Relaxed structures: amorphous B41N30H29 at 2.492 g/cm³

A learned potential made each cell by melting and quenching, and DFT then relaxed it at 0 K.

A cell of the glass, at a fixed density (B51H36N37), relaxed in r2SCAN+rVV10:
124
Lattice="9.0323 0 0 0 9.0323 0 0 0 9.0323" pbc="T T T"
B 2.978 8.785 0.049
B 1.502 6.47 0.184
H 6.623 6.641 0.179
N 6.946 8.726 0.164
N 2.667 7.347 0.343
B 0.707 0.743 0.505
N 2.152 1.074 0.566
N 7.039 5.832 0.652
N 0.37 3.62 0.817
B 5.932 4.835 0.846
N 4.4 8.632 0.783
H 0.79 6.132 1.048
H 8.996 4.522 1.13
H 6.395 2.392 1.159
H 8.708 2.981 1.22
B 3.462 3.264 1.355
H 0.167 7.506 1.403
N 8.807 0.961 1.487
B 3.583 7.436 1.515
B 7.632 8.945 1.51
B 2.501 1.955 1.724
B 1.644 3.534 1.814
H 4.111 6.417 1.829
B 4.897 0.416 1.93
H 5.483 4.82 1.924
H 2.193 5.556 1.902
B 5.832 1.852 2.04
N 8.387 7.668 1.996
H 3.822 4.129 2.085
B 7.531 6.381 2.057
B 4.143 1.883 2.347
H 1.901 8.527 2.317
B 6.454 0.339 2.501
N 1.819 4.882 2.563
H 6.514 6.683 2.56
B 0.091 1.73 2.681
N 8.296 5.278 2.691
N 2.786 8.168 2.672
N 1.468 2.307 2.772
H 7.785 4.431 2.907
H 5.056 7.305 3.084
B 3.731 0.278 3.151
B 0.552 5.495 3.28
B 5.249 8.42 3.345
B 8.943 7.99 3.4
H 0.578 9.014 3.428
B 6.73 1.674 3.547
N 8.102 2.277 3.472
B 5.254 2.653 3.499
H 5.326 3.831 3.507
B 2.79 4.874 3.694
H 5.463 5.743 3.844
N 0.864 6.849 3.885
B 2.401 7.28 3.881
B 6.626 0.033 4.09
B 3.84 1.792 4.054
B 2.275 2.361 4.175
H 8.322 2.98 4.163
H 0.428 4.592 4.268
N 3.246 6.061 4.259
N 7.816 8.173 4.41
N 2.485 3.793 4.629
N 6.043 5.671 4.672
H 2.541 7.971 4.827
B 4.079 0.381 4.856
B 5.511 1.506 4.862
B 7.202 6.758 4.89
H 1.626 1.737 4.976
B 5.41 8.487 5.108
B 1.25 4.409 5.204
H 0.101 1.778 5.283
H 3.269 3.76 5.303
B 0.586 6.757 5.419
H 1.388 8.736 5.366
B 6.009 4.403 5.455
H 3.152 0.406 5.577
B 5.757 6.867 5.615
H 0.574 3.593 5.702
B 2.906 6.186 5.705
B 8.361 8.863 5.717
N 8.262 6.172 5.77
N 7.261 3.83 5.92
N 8.497 1.389 5.975
N 1.544 5.667 5.974
N 0.726 8.241 5.965
N 4.821 3.885 6.164
N 5.947 1.717 6.381
B 8.16 4.828 6.417
B 6.011 0.115 6.544
B 7.299 2.445 6.507
H 4.268 4.618 6.606
B 7.127 6.962 6.646
H 1.556 2.869 6.728
B 4.743 7.405 6.684
B 4.778 2.573 6.79
N 3.499 6.722 6.842
N 7.433 8.459 6.806
H 3.21 8.918 6.935
B 0.037 1.555 7.394
B 1.132 5.559 7.438
B 1.149 8.384 7.425
N 5.134 8.519 7.542
N 2.521 0.09 7.646
N 1.281 2.428 7.601
N 8.977 4.687 7.587
H 6.982 6.335 7.628
N 3.839 2.336 7.887
N 7.961 2.467 7.972
H 5.98 4.121 7.962
N 0.773 6.99 8.004
B 2.52 1.605 8.09
H 8.796 6.961 8.105
B 7.819 8.804 8.137
N 0.182 0.269 8.222
B 0.13 3.435 8.299
B 3.367 6.321 8.28
N 2.243 5.287 8.438
H 7.386 2.145 8.75
H 4.431 6.057 8.743
N 5.503 4.007 8.847
H 2.461 4.37 8.812
B 5.521 8.569 8.874
B 4.292 3.188 8.958
H 7.743 5.485 9.013

A cell of the glass, at a fixed density (B51H36N37), relaxed in r2SCAN+rVV10:
124
Lattice="9.0323 0 0 0 9.0323 0 0 0 9.0323" pbc="T T T"
H 7.627 2.88 0.09
N 0.534 5.757 0.082
H 6.145 0.662 0.247
N 4.003 3.818 0.23
H 0.272 8.081 0.218
H 6.179 3.669 0.33
H 6.205 5.63 0.329
B 4.927 1.353 0.399
B 5.224 3.024 0.499
N 1.413 3.414 0.721
B 3.552 0.475 0.757
H 1.272 6.03 0.752
H 3.856 7.387 0.771
H 3.354 5.867 0.947
N 7.997 2.764 1.023
B 2.879 3.141 0.971
B 8.298 5.564 0.961
B 1.19 8.695 0.969
B 0.411 2.417 1.132
B 3.585 4.776 1.354
N 3.985 8.185 1.404
B 6.137 0.574 1.488
B 3.442 1.768 1.791
B 8.08 4.086 1.801
N 1.689 7.63 1.84
B 0.629 1.014 1.861
B 5.41 2.025 1.917
B 5.405 8.134 1.851
B 7.099 1.899 1.981
B 2.013 4.226 1.991
H 6.83 4.314 2.03
N 8.381 6.654 1.967
H 1.454 5.233 2.145
H 5.351 4.262 2.249
H 1.773 0.964 2.321
N 5.846 6.911 2.427
B 2.961 7.939 2.529
N 4.472 4.635 2.601
B 0.645 7.038 2.562
B 7.294 7.254 2.56
B 8.134 0.665 2.66
N 4.343 1.991 3.012
B 6.976 3.475 3.077
B 4.863 5.989 3.188
H 2.834 8.985 3.224
H 1.991 2.604 3.272
B 8.66 3.449 3.328
N 7.722 8.461 3.301
B 0.273 1.771 3.378
N 2.307 3.571 3.355
B 3.887 3.424 3.483
N 3.47 6.902 3.506
B 7.653 2.024 3.625
H 6.311 4.036 3.858
N 0.969 6.635 3.923
B 2.32 6.353 4.27
B 8.858 5.921 4.418
B 4.611 0.99 4.489
N 0.038 4.426 4.51
B 4.501 7.331 4.524
B 1.616 4.093 4.579
B 7.639 8.091 4.608
N 0.937 1.169 4.692
N 5.152 5.981 4.746
B 2.275 0.492 4.782
N 5.03 8.562 4.816
H 0.339 0.368 4.879
H 5.597 1.609 4.949
N 4.227 3.574 4.945
N 7.716 6.648 4.857
H 2.246 8.364 5.049
N 3.332 1.322 5.127
B 7.416 1.465 5.13
H 5.149 3.147 5.052
N 2.626 5.355 5.262
B 4.169 4.984 5.46
B 8.106 3.915 5.56
B 6.548 6.062 5.571
N 7.369 0.042 5.7
B 3.249 2.637 5.752
N 1.792 3.266 5.784
B 0.814 2.112 5.977
N 8.301 2.511 6.039
N 7.01 4.685 6.044
B 5.898 8.52 6.08
B 1.77 4.728 6.412
H 0.697 5.275 6.453
H 0.446 8.938 6.47
H 8.485 6.864 6.643
H 3.83 6.921 6.717
H 1.806 6.994 6.705
N 6.077 7.03 6.739
H 2.857 0.088 6.834
B 5.995 4.051 6.8
B 8.39 8.881 6.934
H 4.216 0.074 7.047
H 1.123 1.574 6.996
N 4.708 4.845 6.966
N 5.199 0.334 7.197
B 7.511 2.091 7.225
N 3.71 2.578 7.238
N 6.201 2.705 7.233
B 4.758 6.423 7.29
N 8.353 7.427 7.492
N 1.766 7.367 7.646
B 5.04 1.877 7.708
H 2.943 2.076 7.68
B 2.337 8.607 7.738
B 3.698 4.033 7.823
N 2.352 4.736 7.771
N 8.009 0.949 7.894
H 0.22 3.843 7.931
H 2.561 5.717 8.005
B 6.985 7.07 8.017
H 5.443 8.827 8.028
H 7.234 4.958 8.285
B 0.507 7.093 8.361
H 4.641 6.607 8.477
B 1.062 4.392 8.606
H 7.676 0.665 8.803
H 1.837 1.213 8.835
H 6.594 7.897 8.796
N 7.098 5.767 8.889
N 2.213 0.28 9.007

A cell of the glass, at a fixed density (B51H36N37), relaxed in r2SCAN+rVV10:
124
Lattice="9.0323 0 0 0 9.0323 0 0 0 9.0323" pbc="T T T"
N 1.131 2.955 0.099
N 7.896 4.213 0.137
B 0.436 4.383 0.109
B 7.883 8.191 0.098
N 8.106 6.634 0.16
H 7.326 1.911 0.298
B 5.337 3.872 0.342
H 3.858 6.496 0.275
H 3.713 8.396 0.319
B 5.123 0.943 0.429
N 1.247 7.51 0.446
N 5.769 5.4 0.49
B 7.246 5.492 0.528
B 0.389 8.876 0.495
H 4.143 1.93 0.591
H 4.212 3.703 0.572
H 6.859 8.44 0.727
H 3.052 4.563 0.873
H 2.149 7.562 0.899
N 4.249 8.871 1.046
B 7.47 3.142 1.057
B 6.396 1.617 1.205
B 0.233 6.623 1.216
B 3.694 1.188 1.503
N 6.053 3.135 1.514
B 0.841 3.32 1.643
B 1.047 5.127 1.648
N 2.767 4.915 1.808
B 6.071 5.923 1.907
B 2.182 1.481 1.998
H 7.268 5.548 2.004
B 4.706 7.884 2.023
B 7.231 8.264 1.982
B 0.929 0.435 2.084
N 8.511 2.804 2.059
N 7.144 0.805 2.326
B 8.538 1.34 2.301
N 6.016 7.421 2.266
B 3.844 5.708 2.386
N 8.48 7.397 2.413
N 1.85 2.786 2.643
H 0.559 5.019 2.713
H 2.696 7.484 2.651
N 3.653 7.118 2.759
B 5.507 3.575 2.948
N 5.193 5.183 2.913
B 2.823 3.832 2.981
B 4.09 1.562 3.071
H 8.162 6.688 3.082
H 7.798 4.646 3.227
B 0.512 8.128 3.201
H 5.231 1.038 3.431
H 1.422 7.35 3.378
N 4.122 3.061 3.458
B 8.044 3.501 3.451
B 0.563 0.747 3.701
B 6.569 1.325 3.686
H 2.03 5.791 3.653
H 3.397 0.907 3.799
N 6.625 2.891 3.826
B 1.251 2.351 4.052
N 2.218 4.905 4.133
B 5.536 6.219 4.066
N 0.2 3.41 4.338
B 4.286 7.278 4.286
H 4.498 8.426 4.426
B 0.72 4.703 4.554
H 6.552 3.061 4.834
B 8.841 8.629 4.776
H 7.608 8.378 4.939
B 3.824 2.98 5.021
B 6.841 0.497 5.135
N 0.006 5.791 5.105
N 6.408 5.893 5.105
H 4.867 1.12 5.209
N 2.357 2.523 5.21
H 6.037 8.655 5.244
H 5.026 4.668 5.304
B 3.014 5.3 5.338
N 3.316 6.796 5.414
B 2.12 7.738 5.466
B 0.795 0.596 5.624
B 7.693 5.58 5.606
B 0.54 7.196 5.555
N 2.218 0.092 5.719
N 4.131 4.322 5.673
N 4.471 1.819 5.837
B 2.963 1.339 6.123
B 1.339 2.9 6.243
H 2.114 5.294 6.258
N 6.892 1.379 6.383
N 0.404 1.76 6.383
B 8.071 2.122 6.522
B 6.111 6.414 6.587
N 7.918 3.497 6.715
H 8.804 3.975 6.681
H 6.171 7.599 6.673
B 3.912 6.999 6.758
B 5.609 1.931 6.968
B 1.755 4.429 7.119
N 7.344 5.661 7.093
N 0.305 7.335 7.134
H 4.033 8.099 7.13
B 4.363 4.408 7.227
N 4.759 5.943 7.317
H 9.017 8.275 7.344
N 2.662 1.602 7.63
B 7.06 4.187 7.588
H 5.643 0.008 7.719
H 2.576 6.872 7.69
H 4.117 0.734 7.764
N 5.627 3.542 7.778
B 8.54 6.229 7.779
N 3.03 4.112 7.915
N 5.117 0.847 7.979
H 1.991 0.908 7.959
N 0.82 5.308 7.995
B 1.398 6.807 8.086
H 7.377 8.596 8.126
B 2.42 2.857 8.267
H 0.723 0.577 8.643
H 0.544 2.176 8.817
B 4.952 6.404 8.758
H 5.512 7.451 8.753

A cell of the glass, at a fixed density (B52H37N39), relaxed in r2SCAN+rVV10:
128
Lattice="9.1395 0 0 0 9.1395 0 0 0 9.1395" pbc="T T T"
B 8.186 6.689 0.102
N 8.142 5.15 0.169
N 2.499 0.308 0.271
B 8.173 0.268 0.252
B 1.488 1.289 0.419
H 7.23 4.883 0.521
N 4.974 0.794 0.575
N 4.548 3.281 0.622
B 1.43 6.703 0.612
H 3.627 3.673 0.72
H 6.702 3.358 0.844
N 1.414 5.147 0.897
H 9.108 9.059 0.936
N 7.402 1.369 0.973
B 3.863 6.745 0.953
B 3.633 0.238 1.161
H 9.106 3.428 1.178
B 9.132 4.601 1.234
B 5.636 3.724 1.388
B 6.591 7.698 1.41
H 5.869 6.77 1.507
N 8.002 7.113 1.616
B 6.062 0.971 1.663
H 8.022 1.804 1.667
N 1.488 1.851 1.757
H 1.263 2.828 1.759
N 3.732 5.562 1.901
N 1.221 7.498 1.857
N 3.81 8.057 1.872
H 3.533 1.047 2.099
B 2.407 5.078 2.071
B 9.086 8.054 2.118
H 5.744 1.867 2.403
N 6.224 8.763 2.446
N 5.965 4.54 2.51
B 2.433 1.359 2.719
H 3.769 2.845 2.671
N 8.597 4.891 2.686
B 2.369 7.872 2.698
B 8.13 6.247 2.782
B 4.863 8.24 2.946
B 7.28 4.061 3.033
B 4.734 5.39 3.062
H 0.479 3.125 3.177
N 1.962 4.57 3.342
N 8.688 8.905 3.262
N 2.065 0.055 3.498
N 3.291 2.418 3.484
H 2.574 7.019 3.513
B 0.57 4.36 3.595
B 7.223 8.842 3.627
N 7.615 2.892 3.744
N 4.972 6.869 3.691
H 7.78 6.581 3.841
B 0.651 0.421 3.871
N 4.409 0.134 4.087
H 6.911 0.903 4.076
B 4.393 1.619 4.106
H 4.012 6.889 4.097
B 9.009 2.82 4.224
B 2.913 3.832 4.208
N 4.192 4.615 4.388
B 6.792 2.005 4.598
N 0.636 1.647 4.701
N 5.381 2.336 4.726
B 2.991 8.972 4.731
H 0.965 6.496 4.765
N 6.794 8.09 4.843
H 5.091 9.071 4.828
B 5.848 7.067 4.855
B 5.26 3.748 5
H 6.299 4.315 5.013
N 0.145 4.157 5.09
H 3.01 7.869 5.201
H 8.463 4.747 5.324
B 1.804 1.87 5.521
B 0.589 7.124 5.708
N 2.767 0.879 5.762
N 2.312 3.321 5.849
B 4.305 5.3 5.842
H 1.039 8.217 5.762
H 8.305 1.417 5.997
N 7.402 1.904 6.031
N 5.511 6.209 6.002
B 7.76 8.169 5.977
H 8.467 9.092 6.076
B 1.09 4.099 6.195
H 3.281 5.831 6.197
H 7.598 2.873 6.311
B 8.268 6.647 6.379
N 4.658 3.999 6.636
B 6.941 5.758 6.568
H 1.548 6.642 6.694
B 3.503 3.137 6.854
H 4.153 7.571 6.941
B 3.576 0.813 6.951
B 6.558 1.29 7.1
H 0.77 1.512 7.244
N 7.044 4.477 7.25
B 0.507 6.239 7.295
B 5.909 3.691 7.367
B 5.475 6.918 7.351
B 6.303 8.827 7.447
N 0.677 4.687 7.49
B 7.165 7.325 7.505
H 1.996 8.436 7.473
B 4.471 8.606 7.496
N 3.659 2.028 7.712
B 8.359 4.214 8.028
N 6.038 2.348 8.057
H 8.677 0.589 8.233
H 2.824 4.703 8.201
H 2.824 6.34 8.324
B 0.353 1.716 8.384
N 8.441 2.799 8.412
H 4.419 5.35 8.448
H 0.495 7.969 8.413
B 2.73 8.428 8.411
B 1.745 4.383 8.662
N 4.982 6.174 8.67
N 0.401 6.984 8.657
B 4.703 2.097 8.819
H 1.795 3.215 8.854
B 7.042 8.282 8.916
B 5.407 8.807 8.886
B 7.242 2.378 9.01
H 5.812 5.794 9.105
N 2.766 7.012 9.084

A cell of the glass, at a fixed density (B51H36N37), relaxed in r2SCAN+rVV10:
124
Lattice="9.0323 0 0 0 9.0323 0 0 0 9.0323" pbc="T T T"
N 8.265 4.849 0.062
H 6.56 8.912 0.26
B 1.94 5.046 0.372
H 2.903 2.219 0.539
B 8.167 6.32 0.517
N 2.453 6.352 0.549
H 3.414 8.204 0.678
B 2.252 8.709 0.722
H 5.379 1.923 0.85
H 8.594 2.749 0.773
N 5.987 3.944 0.815
H 4.943 8.565 0.778
H 1.547 3.314 0.936
B 4.536 4.053 0.85
B 5.746 6.411 0.859
B 0.63 8.317 0.854
H 8.635 1.179 1.063
B 8.73 3.89 1.221
N 8.551 0.181 1.294
B 2.673 1.187 1.295
N 6.991 6.544 1.433
H 4.716 6.655 1.375
N 0.226 6.939 1.442
N 1.266 4.118 1.488
H 4.134 3.096 1.568
B 1.715 7.078 1.578
H 4.087 5.002 1.79
H 3.706 1.087 1.876
H 0.715 1.78 1.955
B 6.519 3.976 2.124
N 1.656 1.882 2.302
H 5.988 8.602 2.255
N 7.879 3.863 2.429
B 8.053 6.739 2.455
B 4.208 4.003 2.614
H 7.865 2.013 2.739
H 3.342 7.496 2.795
B 8.472 0.033 2.938
H 5.211 1.317 2.906
B 1.699 3.409 2.867
N 2.442 7.028 2.945
B 5.284 0.139 2.999
H 8.332 5.742 3.006
N 5.544 3.978 3.16
H 2.702 6.059 3.153
H 5.17 6.389 3.317
B 1.885 0.992 3.435
N 7.843 1.255 3.418
N 3.101 3.585 3.42
N 7.868 7.823 3.512
H 6.865 7.969 3.577
B 8.34 3.629 3.733
N 0.916 8.954 3.683
H 0.615 5.839 3.905
N 0.678 3.535 3.992
N 4.653 8.449 4.039
B 1.692 7.647 4.128
N 3.01 1.19 4.206
B 3.608 2.481 4.253
H 7.123 5.583 4.3
B 4.986 7.069 4.272
B 5.85 3.365 4.384
H 0.544 0.14 4.636
B 7.318 1.696 4.632
N 0.745 6.554 4.631
N 7.28 3.211 4.779
H 2.591 4.604 4.818
H 4.515 4.969 4.927
B 8.365 7.224 4.856
B 3.639 0.082 4.968
N 4.854 2.564 5.025
N 7.313 6.116 5.146
N 2.57 8.097 5.302
B 1.19 3.238 5.372
H 2.024 2.426 5.467
N 6.638 0.938 5.63
B 4.495 5.896 5.65
N 2.06 4.583 5.705
B 5.976 6.721 5.661
B 5.284 1.383 5.775
B 1.274 5.826 5.868
N 8.53 8.113 6.039
H 1.94 8.637 5.966
B 3.2 7.001 6.114
B 7.762 3.603 6.291
B 7.957 5.289 6.271
N 4.218 0.548 6.388
N 0.109 2.707 6.392
B 7.303 8.9 6.434
H 3.626 3.319 6.519
H 2.13 6.496 6.548
N 6.185 7.803 6.719
B 3.199 4.52 6.852
N 0.218 5.826 6.91
H 5.793 3.505 7.034
B 0.297 1.35 7.163
H 7.184 5.717 7.15
B 8.943 7.31 7.249
N 1.54 0.602 7.258
B 2.973 1.162 7.293
B 4.882 8.452 7.329
B 4.562 5.906 7.432
N 6.723 3.434 7.453
N 3.814 7.277 7.516
B 2.92 2.914 7.565
N 7.977 0.743 7.739
B 0.765 3.146 7.671
B 6.718 6.814 7.725
H 1.261 7.409 7.729
H 7.388 1.584 7.851
B 1.981 4.202 8.041
B 0.418 4.812 8.097
H 5.696 2.148 8.32
B 1.403 8.508 8.264
N 5.765 5.91 8.431
N 7.936 7.332 8.4
H 0.535 2.356 8.554
B 3.619 1.714 8.657
B 3.435 4.161 8.664
B 6.762 4.376 8.656
B 2.862 7.434 8.688
B 5.292 0.083 8.826
B 7.758 8.803 8.924
N 5.113 1.574 8.964

A cell of the glass, at a fixed density (B51H36N37), relaxed in r2SCAN+rVV10:
124
Lattice="9.0323 0 0 0 9.0323 0 0 0 9.0323" pbc="T T T"
B 5.901 1.706 0.053
B 3.617 6.517 0.098
N 2.078 6.679 0.077
H 1.368 4.444 0.327
B 0.169 4.627 0.278
H 1.765 5.741 0.342
H 5.714 5.725 0.258
N 8.562 5.876 0.25
N 8.611 3.257 0.364
B 6.128 7.049 0.418
H 7.594 3.35 0.47
H 4.693 3.847 0.499
H 8.912 8.18 0.475
H 6.497 4.218 0.733
H 3.814 5.507 0.728
N 2.255 8.996 0.671
B 4.833 0.437 0.822
B 4.63 7.798 0.756
H 2.56 3.06 0.986
B 5.741 3.382 1.064
B 1.675 7.703 1.145
N 3.184 2.304 1.282
N 0.851 1.432 1.41
N 0.184 7.979 1.444
B 0.152 2.662 1.633
B 8.323 6.618 1.585
H 7.988 0.973 1.667
B 5.827 1.723 1.67
N 6.914 7.117 1.661
B 2.27 1.139 1.824
H 7.395 4.342 1.959
H 1.967 4.372 2.046
B 0.003 0.267 2.18
B 4.809 8.543 2.268
B 7.016 0.887 2.4
N 2.373 7.104 2.389
B 3.88 7.195 2.352
B 3.864 3.043 2.521
N 5.397 2.957 2.5
H 2.097 6.114 2.466
B 6.459 8.24 2.593
H 5.576 6.146 2.688
H 4.201 5.143 2.789
N 8.802 5.75 2.767
B 8.065 4.4 2.898
N 0.001 3.099 3.014
B 2.644 4.107 3.004
N 4.613 6.076 3.083
B 3.943 0.387 3.337
H 2.046 7.53 3.268
N 2.567 0.981 3.353
N 0.149 0.39 3.709
H 2.749 5.075 3.667
N 7.075 1.667 3.79
B 3.044 2.485 3.827
B 6.259 3.008 3.856
B 8.56 1.865 3.979
B 1.283 3.549 4.031
B 0.28 5.738 4.006
B 6.222 0.478 4.101
N 7.134 4.266 4.108
N 6.863 8.132 4.223
B 1.599 0.238 4.355
N 4.814 0.798 4.396
H 1.921 8.099 4.491
H 8.985 7.286 4.628
B 8.341 8.381 4.57
B 4.744 6.026 4.65
H 7.799 3.934 4.816
B 4.292 2.118 4.894
H 1.393 2.734 4.88
N 0.751 4.759 4.85
B 6.431 5.395 4.96
B 6.244 7.05 5.05
H 4.544 8.262 4.954
H 8.753 2.213 5.085
H 3.465 4.299 5.063
N 5.501 2.951 5.351
N 4.739 7.383 5.457
N 4.011 5.006 5.559
H 7.967 0.942 5.801
H 1.871 6.445 5.83
N 1.557 0.662 5.921
H 1.216 1.634 5.868
B 5.392 4.413 5.927
N 8.237 9.009 5.957
H 3.561 1.634 6.173
B 6.459 2.204 6.264
H 6.199 1.065 6.444
B 0.639 4.839 6.362
B 7.225 6.13 6.361
H 7.483 8.562 6.498
H 7.685 3.787 6.56
N 1.912 5.931 6.71
B 2.793 0.85 6.819
N 8.449 5.608 6.785
B 0.4 0.004 6.851
N 7.559 2.824 6.882
B 3.291 5.321 6.905
B 4.19 7.576 6.856
N 0.871 3.493 7.124
H 4.738 1.655 7.303
H 6.237 8.246 7.376
N 3.484 8.685 7.382
N 5.635 4.486 7.499
B 2.151 3.157 7.616
N 0.499 7.779 7.59
B 8.82 2.611 7.694
N 3.247 4.039 7.664
H 6.532 4.077 7.728
N 4.165 6.361 7.693
B 6.742 7.191 7.692
B 1.546 6.91 7.761
B 8.399 6.638 7.937
N 0.113 1.099 7.996
B 5.601 5.937 8.014
N 2.392 1.751 8.122
B 4.557 3.645 8.087
N 4.812 2.19 8.164
H 8.284 0.734 8.416
H 6.841 1.182 8.609
B 3.559 8.839 8.918
B 1.3 1.017 8.978
B 3.656 1.653 9.006
